Relaxed point defects in Ga2MoO6 (P42/mnm)

Each is one defect in a periodic cell, named by the atoms that it adds and removes. Nearby atoms may have rearranged, and its site needn't be the most stable one. Unless it was free, the lattice is the bulk crystal's, which may come from another functional.

One interstitial Si atom (Ga20Mo10O60Si, charge +4), loosely relaxed in r2SCAN:
91
Lattice="4.58 0 -8.8531 9.1599 4.58 0 4.58 -9.1599 0" pbc="T T T"
O 12.338 -1.349 -8.842
Mo 13.682 0.01 -8.841
O 10.555 1.332 -8.808
O 12.328 3.237 -8.849
O 10.699 -8.032 -8.648
O 7.613 -1.115 -8.641
O 8.271 -8.248 -7.462
O 12.884 -3.703 -7.453
Ga 11.476 -6.565 -7.391
O 9.997 -5.451 -7.423
O 14.644 -5.501 -7.45
O 8.321 -3.681 -7.424
Ga 6.823 -2.599 -7.367
Ga 11.473 -2.347 -7.396
Ga 15.995 -2.236 -7.406
O 5.449 -0.932 -7.4
O 10.033 -0.913 -7.436
O 14.602 -0.858 -7.442
O 8.281 0.931 -7.382
O 12.833 0.94 -7.431
Si 6.862 0.005 -7.343
Ga 11.449 2.302 -7.312
O 7.566 -1.15 -6.093
O 6.146 1.149 -6.109
O 7.725 -5.914 -5.857
Ga 9.156 -4.561 -5.892
Ga 13.806 -4.533 -5.884
O 15.165 -3.161 -5.873
O 12.31 -1.377 -5.863
Ga 4.484 0.008 -5.868
Ga 13.681 -0.009 -5.86
O 12.338 -5.932 -5.825
O 5.965 -3.23 -5.803
O 10.594 -3.215 -5.847
Ga 9.235 -0.017 -5.845
O 10.581 1.37 -5.815
O 12.321 3.199 -5.825
O 8.267 -8.166 -4.467
O 10.071 -5.585 -4.486
O 8.253 -3.544 -4.478
O 10.087 3.655 -4.451
Mo 6.88 -6.78 -4.432
O 5.456 -5.525 -4.407
O 12.868 -3.612 -4.417
Mo 11.45 -2.32 -4.433
O 5.46 -0.956 -4.421
O 10.026 -0.974 -4.412
O 12.822 0.945 -4.393
O 8.25 0.956 -4.428
Mo 6.961 2.333 -4.36
Mo 11.441 2.271 -4.373
Mo 6.779 -2.306 -4.338
O 6.052 -7.761 -2.957
O 7.77 -5.924 -3.035
O 12.356 -5.924 -3.027
Ga 4.518 -4.619 -2.966
Ga 9.188 -4.579 -3.021
Ga 13.871 -4.529 -3.032
O 5.97 -3.241 -3.002
O 10.588 -3.227 -3.009
O 7.71 -1.366 -3.003
O 12.288 -1.353 -2.993
Ga 9.145 0 -2.971
Ga 4.502 0.057 -3.035
O 5.988 1.353 -3.04
O 10.533 1.409 -2.994
O 3.16 -1.351 -2.95
O 8.334 -3.695 -1.462
O 12.862 -3.564 -1.453
Ga 11.365 -2.179 -1.469
Ga 6.824 2.247 -1.473
Ga 6.916 -6.956 -1.414
O 5.456 -5.559 -1.389
O 10.082 -5.52 -1.433
O 3.685 -3.582 -1.377
Ga 6.971 -2.378 -1.424
Ga 2.241 -2.18 -1.4
O 5.465 -1.021 -1.43
O 9.967 -0.885 -1.431
O 3.77 0.889 -1.4
O 8.226 0.938 -1.419
O 9.98 3.713 -1.419
O 7.787 -5.926 -0.053
Mo 4.574 -4.578 -0.07
Mo 13.506 -4.531 -0.104
Mo 4.791 -0.062 -0.09
O 3.164 -5.896 -0.009
Mo 9.219 -4.576 -0.015
O 5.996 -3.259 -0.013
O 10.557 -3.218 -0.023
O 10.522 1.364 -0.04

One interstitial Si atom (Ga20Mo10O60Si, charge +4), loosely relaxed in HSE06:
91
Lattice="4.58 0 -8.8531 9.1599 4.58 0 4.58 -9.1599 0" pbc="T T T"
O 7.757 -5.899 -8.852
O 12.386 -1.352 -8.831
Mo 13.696 0.046 -8.836
O 10.529 1.332 -8.793
O 10.69 -8.038 -8.658
O 7.627 -1.109 -8.659
O 8.252 -8.261 -7.492
O 14.65 -5.486 -7.477
O 12.88 -3.733 -7.459
O 14.616 -0.825 -7.458
O 12.827 0.931 -7.453
Ga 11.446 -6.563 -7.392
O 9.993 -5.428 -7.421
O 8.333 -3.692 -7.422
Ga 6.859 -2.594 -7.352
Ga 11.507 -2.348 -7.402
Ga 15.967 -2.239 -7.42
O 5.446 -0.929 -7.416
O 10.047 -0.914 -7.449
O 8.282 0.925 -7.388
Si 6.853 0.014 -7.332
Ga 11.448 2.304 -7.303
O 7.562 -1.14 -6.121
O 6.13 1.137 -6.129
O 7.721 -5.926 -5.852
Ga 9.16 -4.552 -5.895
Ga 13.812 -4.512 -5.876
O 15.151 -3.137 -5.877
Ga 4.488 -0.007 -5.878
Ga 13.682 -0.011 -5.857
O 12.324 -5.955 -5.818
O 5.965 -3.208 -5.797
O 10.609 -3.196 -5.834
O 12.329 -1.388 -5.841
Ga 9.212 -0.022 -5.845
O 10.578 1.382 -5.803
O 12.327 3.176 -5.827
O 8.245 -8.172 -4.495
O 10.083 -5.558 -4.478
O 8.226 -3.549 -4.486
O 10.095 3.659 -4.465
Mo 6.904 -6.745 -4.446
O 5.475 -5.516 -4.405
O 12.853 -3.619 -4.393
Mo 11.442 -2.343 -4.44
O 5.47 -0.971 -4.4
O 10.039 -0.971 -4.425
O 12.818 0.94 -4.395
O 8.23 0.959 -4.413
Mo 11.436 2.255 -4.365
Mo 6.726 -2.339 -4.299
Mo 6.989 2.362 -4.34
O 7.782 -5.942 -3.069
Ga 4.473 0.1 -3.054
O 12.352 -5.933 -3.037
Ga 4.481 -4.657 -2.98
Ga 9.186 -4.56 -3.034
Ga 13.948 -4.506 -3.037
O 5.947 -3.253 -2.999
O 10.584 -3.192 -3.022
O 3.165 -1.367 -2.969
O 7.705 -1.398 -3.01
O 12.284 -1.367 -2.979
Ga 9.133 -0.037 -2.983
O 5.98 1.373 -3.05
O 10.531 1.414 -3.031
O 6.063 -7.724 -2.947
O 8.328 -3.729 -1.473
Ga 11.358 -2.143 -1.459
Ga 6.785 2.203 -1.456
Ga 6.937 -7.009 -1.392
O 5.458 -5.545 -1.36
O 10.084 -5.513 -1.417
O 12.852 -3.585 -1.414
Ga 7.023 -2.378 -1.389
Ga 2.232 -2.136 -1.385
O 5.485 -1.02 -1.372
O 9.971 -0.849 -1.435
O 3.789 0.869 -1.424
O 8.225 0.925 -1.405
O 9.978 3.725 -1.449
O 3.677 -3.584 -1.343
O 7.793 -5.943 -0.055
Mo 4.581 -4.575 -0.088
Mo 13.489 -4.54 -0.097
Mo 4.792 -0.082 -0.073
Mo 9.226 -4.597 -0.017
O 5.999 -3.251 -0.008
O 10.518 -3.209 -0.041
O 10.519 1.387 -0.034
O 7.761 3.224 -0.009

One interstitial Si atom (Ga20Mo10O60Si, charge +3, atomic moments summing to 1 μB), loosely relaxed in HSE06:
91
Lattice="4.58 0 -8.8531 9.1599 4.58 0 4.58 -9.1599 0" pbc="T T T"
O 7.766 -5.892 -8.851
O 12.382 -1.336 -8.83
Mo 13.691 0.065 -8.843
O 10.559 1.354 -8.827
O 12.351 3.237 -8.841
O 10.7 -8.03 -8.657
O 7.634 -1.109 -8.653
O 8.263 -8.254 -7.473
O 14.657 -5.489 -7.499
O 12.869 -3.7 -7.502
O 10.055 -0.898 -7.456
Ga 11.507 -6.515 -7.397
O 9.987 -5.444 -7.432
O 8.334 -3.706 -7.414
Ga 11.499 -2.325 -7.401
Ga 15.969 -2.223 -7.404
O 5.452 -0.911 -7.4
O 14.618 -0.837 -7.443
O 8.299 0.929 -7.405
O 12.842 0.927 -7.44
Ga 6.879 -2.583 -7.344
Si 6.869 0.02 -7.343
Ga 11.462 2.296 -7.304
O 7.577 -1.125 -6.128
O 6.159 1.165 -6.125
O 12.378 -5.89 -5.879
Ga 9.124 -4.595 -5.891
Ga 13.756 -4.549 -5.879
O 15.125 -3.179 -5.864
Ga 4.484 -0.012 -5.88
Ga 9.238 -0.013 -5.852
Ga 13.685 -0.032 -5.859
O 7.691 -5.962 -5.829
O 5.97 -3.201 -5.796
O 10.589 -3.209 -5.843
O 12.318 -1.394 -5.839
O 10.591 1.388 -5.814
O 12.327 3.175 -5.832
O 8.254 -8.186 -4.487
O 10.065 -5.575 -4.485
O 8.215 -3.561 -4.483
O 10.105 3.643 -4.459
Mo 6.839 -6.819 -4.419
O 5.457 -5.535 -4.396
O 12.83 -3.622 -4.396
Mo 11.421 -2.379 -4.447
O 5.482 -0.959 -4.411
O 10.034 -0.978 -4.432
O 12.82 0.94 -4.405
O 8.235 0.952 -4.419
Mo 6.93 2.289 -4.421
Mo 6.723 -2.345 -4.294
Mo 11.439 2.278 -4.347
O 7.75 -5.982 -3.061
O 6.008 -7.796 -2.966
O 12.34 -5.947 -2.968
Ga 4.448 -4.659 -2.986
Ga 9.154 -4.587 -3.032
Ga 13.804 -4.637 -3.033
O 5.935 -3.253 -3.006
O 10.573 -3.197 -3.028
O 3.19 -1.36 -2.973
O 7.705 -1.393 -3.015
O 12.27 -1.374 -2.977
Ga 9.152 -0.049 -2.995
Ga 4.535 0.133 -3.048
O 5.995 1.366 -2.951
O 10.543 1.41 -3.025
O 8.325 -3.711 -1.497
Ga 11.36 -2.137 -1.457
Ga 6.855 2.295 -1.527
Ga 6.919 -7.012 -1.409
O 5.449 -5.557 -1.375
O 10.053 -5.466 -1.432
O 12.849 -3.575 -1.395
Ga 7.039 -2.375 -1.383
Ga 2.264 -2.132 -1.364
O 5.496 -1.027 -1.364
O 9.98 -0.86 -1.437
O 3.766 0.858 -1.41
O 8.272 0.918 -1.387
O 9.991 3.717 -1.408
O 3.679 -3.583 -1.345
O 7.797 -5.934 -0.086
Mo 4.595 -4.584 -0.085
Mo 13.508 -4.531 -0.09
Mo 4.824 -0.038 -0.091
Mo 9.248 -4.588 -0.009
O 5.995 -3.254 -0.009
O 10.536 -3.2 -0.031
O 10.534 1.386 -0.018
